Relaxed structures: Cmcm Pd3S(001) on Pm-3n Nb3Te(110)

6 cells of Pd3S(001) on 3 of Nb3Te(110), with [1-10] along [1-11]; the film is strained by +0.9% and −1.9% in the plane and +1.6% along its normal. The learned potential PET-MAD placed the film on the substrate, for up to three pairs of terminations. DFT then relaxed up to 6 Å on each side of the interface, with the rest of the substrate held and the rest of the film rigid, and the same atoms of each slab alone.

The interface (72 Nb, 72 Pd, 24 S and 24 Te atoms), relaxed in r2SCAN+rVV10:
192
Lattice="5.2535 7.4296 0 -10.5071 7.4296 0 0 0 40.32" pbc="T T F"
Te 0.001 0.013 7.249
Te -5.252 7.442 7.249
Te 0.001 7.442 7.249
Te -2.631 3.704 7.254
Te -7.885 11.133 7.254
Te -2.631 11.133 7.254
Nb -5.258 4.557 8.225
Nb -0.004 4.557 8.225
Nb -7.877 6.591 8.225
Nb -2.624 6.591 8.225
Nb 2.63 6.591 8.225
Nb -5.258 11.987 8.225
Nb -1.311 1.857 9.167
Nb 1.315 1.858 9.169
Nb -6.564 9.287 9.167
Nb -3.939 9.288 9.169
Nb -1.311 9.287 9.167
Nb 1.315 9.288 9.169
Nb -2.626 4.691 10.007
Nb 2.628 4.691 10.007
Nb -5.254 6.457 10.004
Nb -0.001 6.457 10.004
Nb -2.626 12.121 10.007
Nb -5.254 13.887 10.004
Te -5.253 3.717 10.97
Te 0.001 3.717 10.97
Te -7.88 7.431 10.971
Te -2.627 7.431 10.971
Te 2.627 7.431 10.971
Te -5.253 11.147 10.97
Nb 0 0.93 11.87
Nb -2.626 2.784 11.869
Nb -5.254 8.36 11.87
Nb 0 8.36 11.87
Nb -7.879 10.214 11.869
Nb -2.626 10.214 11.869
Nb -6.567 5.572 12.809
Nb -3.94 5.572 12.809
Nb -1.313 5.572 12.809
Nb 1.313 5.572 12.809
Nb 3.94 5.572 12.809
Nb -3.94 13.002 12.809
Nb 0 2.786 13.738
Nb -7.88 8.358 13.738
Nb -2.627 8.358 13.738
Nb 2.627 8.358 13.738
Nb -5.253 10.216 13.738
Nb 0 10.216 13.738
Te 0 0 14.667
Te -2.627 3.715 14.667
Te 2.627 3.715 14.667
Te -5.253 7.43 14.667
Te 0 7.43 14.667
Te -2.627 11.144 14.667
Nb -5.253 4.644 15.595
Nb 0 4.644 15.595
Nb -7.88 6.501 15.595
Nb -2.627 6.501 15.595
Nb 2.627 6.501 15.595
Nb -5.253 12.073 15.595
Nb -1.319 1.843 16.541
Nb 1.307 1.86 16.526
Nb -6.568 9.296 16.515
Nb -3.94 9.295 16.508
Nb -1.306 9.289 16.523
Nb 1.317 9.281 16.529
Nb -5.26 6.513 17.442
Nb -2.634 4.635 17.451
Nb 2.613 4.614 17.459
Nb 0.009 6.52 17.453
Nb -2.605 12.059 17.466
Nb -5.252 13.966 17.478
Te -0.007 3.708 18.383
Te -7.883 7.431 18.377
Te 2.64 7.375 18.429
Te -2.623 7.455 18.357
Te -0.005 11.146 18.399
Te -5.24 11.187 18.363
Nb -2.635 2.702 19.248
Nb -5.258 8.446 19.247
Nb 0.022 8.4 19.311
Nb -7.86 10.168 19.31
Nb -2.641 10.16 19.338
Nb 0 1.001 19.4
Nb -3.959 5.641 20.145
Nb 1.281 5.5 20.239
Nb -6.544 5.579 20.238
Nb -1.328 5.601 20.17
Nb -3.888 13.018 20.202
Nb -6.578 12.966 20.274
Nb -5.237 10.344 21.15
Nb -0.02 2.991 21.244
Nb -2.548 8.104 21.197
Nb -7.929 8.255 21.195
Nb -0.067 10.307 21.203
Nb 2.712 8.338 21.276
Pd -2.745 3.784 21.702
Pd -5.363 7.64 21.796
Pd 0.152 7.506 21.896
Pd -10.441 7.401 22.04
Pd -7.932 10.885 21.967
Pd -2.639 10.904 21.986
S 2.447 6.161 22.316
S -4.932 12.409 22.375
Pd -7.854 6.049 22.791
Pd -4.742 5.218 22.885
Pd -1.771 5.915 22.956
S -1.633 2.272 23.096
Pd 0.666 4.909 23.326
S -3.57 7.286 23.326
S -0.784 10.823 23.483
S -7.882 8.418 23.59
Pd -5.887 9.793 23.554
Pd -1.505 8.677 23.659
Pd 1.26 9.69 23.681
Pd 0.502 2.057 23.797
Pd 3.182 7.68 24.105
Pd -6.965 12.371 24.058
Pd -4.058 11.526 24.323
Pd -6.01 7.275 24.445
Pd -1.689 3.84 24.815
Pd 0.517 7.298 24.864
Pd -4.933 14.035 24.951
Pd -3.746 8.787 25.081
Pd -6.547 4.784 25.154
Pd -7.958 10.09 25.276
Pd -4.303 3.774 26.489
S -2.45 5.233 26.526
Pd 2.715 6.326 26.538
S 0.236 8.921 26.525
Pd 2.62 9.08 26.544
Pd -0.05 5.304 26.612
Pd -1.716 7.459 26.572
S 4.581 7.803 26.6
Pd -6.081 11.609 26.614
Pd 0.07 2.546 26.669
Pd -4.388 6.529 26.69
S -6.766 6.581 26.657
S -4.13 10.351 26.67
S 1.927 4.19 26.785
Pd -6.001 8.819 26.84
Pd -1.724 10.173 26.835
Pd -8.7 7.825 26.858
Pd -3.403 12.512 26.866
Pd -1.863 3.791 28.254
Pd -6.241 5.029 28.254
Pd 0.764 7.506 28.254
Pd -3.614 8.744 28.254
Pd -7.992 9.982 28.254
Pd -5.365 13.697 28.254
S -1.306 2.233 29.821
S 1.321 5.948 29.821
S -3.057 7.187 29.821
S -7.435 8.425 29.821
S -0.43 10.901 29.821
S -4.808 12.14 29.821
Pd 0.647 1.024 29.857
Pd 0.556 3.779 29.863
Pd 3.273 4.739 29.857
Pd -3.822 5.017 29.863
Pd -1.104 5.977 29.857
Pd -8.2 6.256 29.863
Pd -5.482 7.216 29.857
Pd 3.183 7.494 29.863
Pd -1.195 8.732 29.863
Pd 1.522 9.692 29.857
Pd -5.573 9.97 29.863
Pd -2.856 10.931 29.857
Pd -1.843 3.742 31.443
Pd -6.221 4.98 31.443
Pd 0.784 7.457 31.443
Pd -3.594 8.695 31.443
Pd -7.972 9.933 31.443
Pd -5.345 13.648 31.443
Pd 0.147 2.416 32.866
Pd -4.231 3.654 32.866
Pd 0.073 5.176 32.863
Pd 2.773 6.131 32.866
Pd -4.305 6.414 32.863
Pd -1.605 7.369 32.866
Pd -8.683 7.652 32.863
Pd -5.983 8.607 32.866
Pd 2.7 8.891 32.863
Pd -1.678 10.129 32.863
Pd -6.056 11.367 32.863
Pd -3.356 12.322 32.866
S 2.017 3.968 33.148
S -2.361 5.206 33.148
S -6.739 6.444 33.148
S 4.643 7.683 33.148
S 0.266 8.921 33.148
S -4.112 10.159 33.148

The strained slab of Cmcm Pd3S(001) alone (72 Pd and 24 S atoms), relaxed in r2SCAN+rVV10:
96
Lattice="5.2535 7.4296 0 -10.5071 7.4296 0 0 0 25.6" pbc="T T F"
S -4.458 11.347 7.255
S 2.576 5.445 7.463
Pd -2.201 11.178 7.548
Pd -5.469 13.365 7.464
S -7.575 8.34 7.634
Pd 1.998 3.19 7.712
Pd -0.644 4.149 7.821
Pd 0.736 6.722 7.78
Pd -5.274 7.025 7.894
Pd -8.24 6.2 8.247
Pd -5.806 9.736 8.243
S -3.043 7.256 8.254
S -0.158 10.943 8.436
Pd -3.603 4.927 8.503
Pd 1.615 9.54 8.525
Pd 0.666 1.019 8.617
S -1.325 2.148 8.599
Pd -1.204 8.824 8.603
Pd 3.176 7.374 8.965
Pd -6.819 12.07 9.317
Pd -1.402 6.246 9.46
Pd -4.065 11.465 9.572
Pd 1.041 4.933 9.77
Pd -6.871 7.786 9.859
Pd -3.731 8.629 9.99
Pd -6.223 4.943 10.067
Pd -1.879 3.651 10.284
Pd -5.119 13.87 10.345
Pd 0.716 7.676 10.35
Pd -8.094 10 10.435
Pd 2.754 6.265 11.747
S -4.156 10.197 11.685
S -2.503 5.299 11.808
S -6.807 6.481 11.77
Pd -4.431 6.583 11.77
Pd -1.805 10.303 11.79
Pd -4.348 3.825 11.88
S 1.84 4.15 11.908
Pd -1.754 7.571 11.879
S 4.571 7.841 11.91
Pd 2.588 9.043 11.938
Pd -6.079 11.5 11.888
Pd 0.037 2.595 11.977
Pd -8.728 7.821 12.029
S 0.139 9.101 11.952
Pd -3.415 12.471 12.037
Pd -0.099 5.396 12.142
Pd -6.022 8.746 12.195
Pd -1.894 3.83 13.495
Pd -6.272 5.068 13.495
Pd 0.732 7.545 13.495
Pd -3.645 8.783 13.495
Pd -8.023 10.021 13.495
Pd -5.397 13.736 13.495
Pd 0.615 1.063 15.098
S -1.338 2.273 15.062
Pd 0.524 3.818 15.104
Pd 3.242 4.778 15.098
Pd -3.854 5.056 15.104
Pd -1.136 6.016 15.098
S 1.289 5.987 15.062
Pd -8.232 6.295 15.104
S -3.089 7.226 15.062
Pd -5.514 7.255 15.098
Pd 3.151 7.533 15.104
S -7.467 8.464 15.062
Pd -1.227 8.771 15.104
Pd 1.491 9.731 15.098
Pd -5.605 10.01 15.104
S -0.462 10.941 15.062
Pd -2.887 10.97 15.098
S -4.84 12.179 15.062
Pd -1.875 3.781 16.684
Pd -6.252 5.019 16.684
Pd 0.752 7.496 16.684
Pd -3.626 8.734 16.684
Pd -8.004 9.972 16.684
Pd -5.377 13.687 16.684
Pd 0.115 2.455 18.107
Pd -4.263 3.693 18.107
Pd 0.042 5.215 18.103
Pd 2.742 6.17 18.107
Pd -4.336 6.453 18.103
Pd -1.636 7.408 18.107
Pd -8.714 7.691 18.103
Pd -6.014 8.646 18.107
Pd 2.668 8.93 18.103
Pd -1.709 10.168 18.103
Pd -6.087 11.406 18.103
Pd -3.387 12.361 18.107
S 1.985 4.007 18.388
S -2.393 5.245 18.388
S -6.771 6.483 18.388
S 4.612 7.722 18.388
S 0.234 8.96 18.388
S -4.144 10.198 18.388

The interface (72 Nb, 72 Pd, 24 S and 24 Te atoms), relaxed in r2SCAN+rVV10:
192
Lattice="5.2535 7.4296 0 -10.5071 7.4296 0 0 0 40.32" pbc="T T F"
Te 0.001 0.013 6.926
Te -2.631 3.704 6.931
Te -5.252 7.442 6.926
Te 0.001 7.442 6.926
Te -7.885 11.133 6.931
Te -2.631 11.133 6.931
Nb -5.258 4.557 7.902
Nb -0.004 4.557 7.902
Nb -7.877 6.591 7.902
Nb -2.624 6.591 7.902
Nb 2.63 6.591 7.902
Nb -5.258 11.987 7.902
Nb -1.311 1.857 8.844
Nb 1.315 1.858 8.846
Nb -6.564 9.287 8.844
Nb -3.939 9.288 8.846
Nb -1.311 9.287 8.844
Nb 1.315 9.288 8.846
Nb -2.626 4.691 9.685
Nb 2.628 4.691 9.685
Nb -5.254 6.457 9.681
Nb -0.001 6.457 9.681
Nb -2.626 12.121 9.685
Nb -5.254 13.887 9.681
Te -5.253 3.717 10.648
Te 0.001 3.717 10.648
Te -7.88 7.431 10.648
Te -2.627 7.431 10.648
Te 2.627 7.431 10.648
Te -5.253 11.147 10.648
Nb 0 0.93 11.547
Nb -2.626 2.784 11.546
Nb -5.254 8.36 11.547
Nb 0 8.36 11.547
Nb -7.879 10.214 11.546
Nb -2.626 10.214 11.546
Nb -6.567 5.572 12.486
Nb -3.94 5.572 12.486
Nb -1.313 5.572 12.486
Nb 1.313 5.572 12.486
Nb 3.94 5.572 12.486
Nb -3.94 13.002 12.486
Nb 0 2.786 13.415
Nb -7.88 8.358 13.415
Nb -2.627 8.358 13.415
Nb 2.627 8.358 13.415
Nb -5.253 10.216 13.415
Nb 0 10.216 13.415
Te 0 0 14.344
Te -2.627 3.715 14.344
Te 2.627 3.715 14.344
Te -5.253 7.43 14.344
Te 0 7.43 14.344
Te -2.627 11.144 14.344
Nb -5.253 4.644 15.272
Nb 0 4.644 15.272
Nb -7.88 6.501 15.272
Nb -2.627 6.501 15.272
Nb 2.627 6.501 15.272
Nb -5.253 12.073 15.272
Nb -1.308 1.864 16.197
Nb 1.312 1.867 16.203
Nb -6.569 9.296 16.194
Nb -3.942 9.292 16.207
Nb -1.317 9.282 16.206
Nb 1.309 9.278 16.196
Nb -2.629 4.624 17.144
Nb 2.622 4.619 17.129
Nb -5.258 6.533 17.132
Nb -0.015 6.511 17.14
Nb -2.618 12.058 17.12
Nb -5.238 13.941 17.122
Te 2.624 7.401 18.046
Te 0.001 3.731 18.093
Te -2.619 7.414 18.091
Te -7.859 7.466 18.059
Te -0.006 11.131 18.061
Te -5.267 11.171 18.056
Nb 0.011 0.987 18.934
Nb -2.606 2.671 18.927
Nb -5.251 8.438 18.978
Nb 0.012 8.39 19.018
Nb -7.886 10.193 19.029
Nb -2.644 10.165 18.975
Nb -6.568 5.578 19.849
Nb -3.965 13.086 19.82
Nb -1.294 5.526 19.947
Nb -3.981 5.553 19.873
Nb 1.341 5.579 19.886
Nb 3.95 5.634 19.912
Nb -2.69 8.34 20.946
Nb -0.114 10.265 20.881
Nb -5.322 10.38 20.879
Nb -0.048 2.681 21
Nb 2.779 8.204 20.967
Nb -8.006 8.344 21.003
S 0.01 0.093 21.289
Pd -2.79 3.44 21.431
Pd -5.29 7.541 21.528
Pd -2.834 11.177 21.547
Pd 2.517 3.8 21.62
Pd 0.296 7.497 21.678
S -2.747 6.161 21.883
S 0.209 4.808 22.004
S -7.668 6.045 22.018
Pd -5.127 12.721 22.354
Pd -5.544 4.906 22.524
Pd 2.671 6.342 22.734
S -1.214 9.011 22.691
S -6.613 9.625 22.744
Pd -4.185 9.468 23.209
Pd 0.74 1.093 23.335
Pd -1.753 1.786 23.273
Pd 0.931 9.675 23.44
Pd -2.977 4.775 23.645
Pd -7.246 7.61 23.725
Pd -0.32 5.858 23.956
Pd -1.896 10.613 24.118
Pd -6.663 11.541 24.119
Pd -4.585 6.912 24.22
Pd -4.564 13.514 25.139
Pd 1.641 7.353 25.232
S 0.882 2.264 25.441
S -3.514 3.46 25.518
Pd -1.125 3.494 25.531
S 3.511 5.945 25.48
Pd 1.557 4.506 25.648
S -2.708 12.161 25.56
Pd -0.969 0.733 25.665
Pd -5.431 4.74 25.662
S -0.859 7.229 25.667
S -5.181 8.539 25.693
Pd -2.817 8.492 25.718
Pd -4.53 10.747 25.746
Pd -7.27 9.536 25.805
Pd -0.105 9.372 25.953
Pd -2.726 5.704 26.08
Pd -7.193 6.73 26.186
Pd -0.353 5.719 27.254
Pd -4.731 6.957 27.254
Pd -9.109 8.195 27.254
Pd 2.274 9.434 27.254
Pd -2.104 10.672 27.254
Pd -6.482 11.91 27.254
Pd -0.566 1.996 28.841
Pd -2.22 4.196 28.839
S 0.203 4.163 28.831
Pd -6.598 5.435 28.839
S -4.175 5.401 28.831
Pd 2.06 5.711 28.841
S -8.553 6.64 28.831
Pd -2.318 6.949 28.841
Pd 0.407 7.911 28.839
S 2.83 7.878 28.831
Pd -6.696 8.187 28.841
Pd -3.971 9.149 28.839
S -1.548 9.116 28.831
Pd -8.349 10.388 28.839
S -5.926 10.354 28.831
Pd 0.309 10.664 28.841
Pd -4.069 11.902 28.841
Pd -5.723 14.102 28.839
Pd -0.348 5.707 30.426
Pd -4.726 6.945 30.426
Pd -9.104 8.184 30.426
Pd 2.278 9.422 30.426
Pd -2.099 10.66 30.426
Pd -6.477 11.899 30.426
Pd -0.989 0.709 31.965
Pd -1.083 3.459 31.962
Pd 1.638 4.423 31.965
Pd -5.461 4.697 31.962
Pd -2.74 5.662 31.965
Pd -7.118 6.9 31.965
Pd 1.543 7.174 31.962
Pd -2.835 8.412 31.962
Pd -0.114 9.377 31.965
Pd -7.213 9.651 31.962
Pd -4.492 10.615 31.965
Pd -4.586 13.365 31.962
S 0.867 2.278 32.092
S -3.511 3.516 32.092
S 3.494 5.993 32.092
S -0.884 7.231 32.092
S -5.262 8.469 32.092
S -2.635 12.184 32.092
Pd -0.315 5.611 33.492
Pd -4.693 6.849 33.492
Pd -9.071 8.088 33.492
Pd 2.311 9.326 33.492
Pd -2.067 10.564 33.492
Pd -6.445 11.803 33.492

The strained slab of Cmcm Pd3S(001) alone (72 Pd and 24 S atoms), relaxed in r2SCAN+rVV10:
96
Lattice="5.2535 7.4296 0 -10.5071 7.4296 0 0 0 25.6" pbc="T T F"
S 0.126 4.453 7.176
S -4.252 5.691 7.176
S -8.63 6.93 7.176
S 2.753 8.168 7.176
S -1.625 9.406 7.176
S -6.003 10.644 7.176
Pd -0.628 2.303 7.61
Pd 2.062 3.251 7.601
Pd -5.006 3.542 7.61
Pd -2.316 4.489 7.601
Pd -6.694 5.727 7.601
Pd 1.999 6.018 7.61
Pd 4.689 6.965 7.6
Pd -2.379 7.256 7.609
Pd 0.311 8.204 7.6
Pd -6.757 8.495 7.61
Pd -4.067 9.442 7.6
Pd -4.13 12.209 7.609
Pd -3.01 2.168 8.946
Pd -0.383 5.883 8.946
Pd -4.761 7.122 8.946
Pd -9.139 8.36 8.946
Pd -2.135 10.836 8.946
Pd -6.512 12.075 8.946
Pd -1.038 0.89 10.482
Pd -1.125 3.652 10.475
Pd 1.589 4.605 10.481
Pd -5.503 4.89 10.475
Pd -2.789 5.843 10.482
Pd -7.167 7.081 10.482
Pd 1.501 7.366 10.475
Pd -2.877 8.605 10.475
Pd -0.162 9.558 10.482
Pd -7.255 9.843 10.475
Pd -4.54 10.796 10.482
Pd -4.628 13.558 10.475
S 0.832 2.411 10.595
S -3.546 3.65 10.595
S 3.458 6.126 10.595
S -0.92 7.364 10.595
S -5.298 8.603 10.595
S -2.671 12.318 10.595
Pd -0.349 5.78 12.13
Pd -4.727 7.019 12.13
Pd -9.105 8.257 12.13
Pd 2.278 9.495 12.13
Pd -2.1 10.733 12.13
Pd -6.478 11.972 12.13
Pd -0.563 2.058 13.718
S 0.207 4.225 13.708
Pd -2.216 4.258 13.715
Pd -6.594 5.496 13.715
S -4.171 5.463 13.708
Pd 2.064 5.772 13.718
S -8.549 6.701 13.708
Pd -2.314 7.011 13.718
S 2.834 7.939 13.708
Pd 0.41 7.973 13.715
Pd -6.692 8.249 13.718
Pd -3.968 9.211 13.715
S -1.544 9.178 13.708
Pd -8.345 10.449 13.715
S -5.922 10.416 13.708
Pd 0.313 10.725 13.718
Pd -4.065 11.964 13.718
Pd -5.719 14.164 13.715
Pd -0.344 5.769 15.302
Pd -4.722 7.007 15.302
Pd -9.1 8.245 15.302
Pd 2.282 9.484 15.302
Pd -2.096 10.722 15.302
Pd -6.474 11.96 15.302
Pd -0.985 0.77 16.842
Pd -1.08 3.521 16.838
Pd 1.641 4.485 16.842
Pd -5.458 4.759 16.838
Pd -2.737 5.723 16.842
Pd -7.114 6.962 16.842
Pd 1.547 7.236 16.838
Pd -2.831 8.474 16.838
Pd -0.11 9.438 16.842
Pd -7.209 9.712 16.838
Pd -4.488 10.677 16.842
Pd -4.582 13.427 16.838
S 0.871 2.339 16.968
S -3.507 3.578 16.968
S 3.497 6.054 16.968
S -0.88 7.293 16.968
S -5.258 8.531 16.968
S -2.632 12.246 16.968
Pd -0.312 5.673 18.369
Pd -4.69 6.911 18.369
Pd -9.068 8.149 18.369
Pd 2.315 9.388 18.369
Pd -2.063 10.626 18.369
Pd -6.441 11.864 18.369
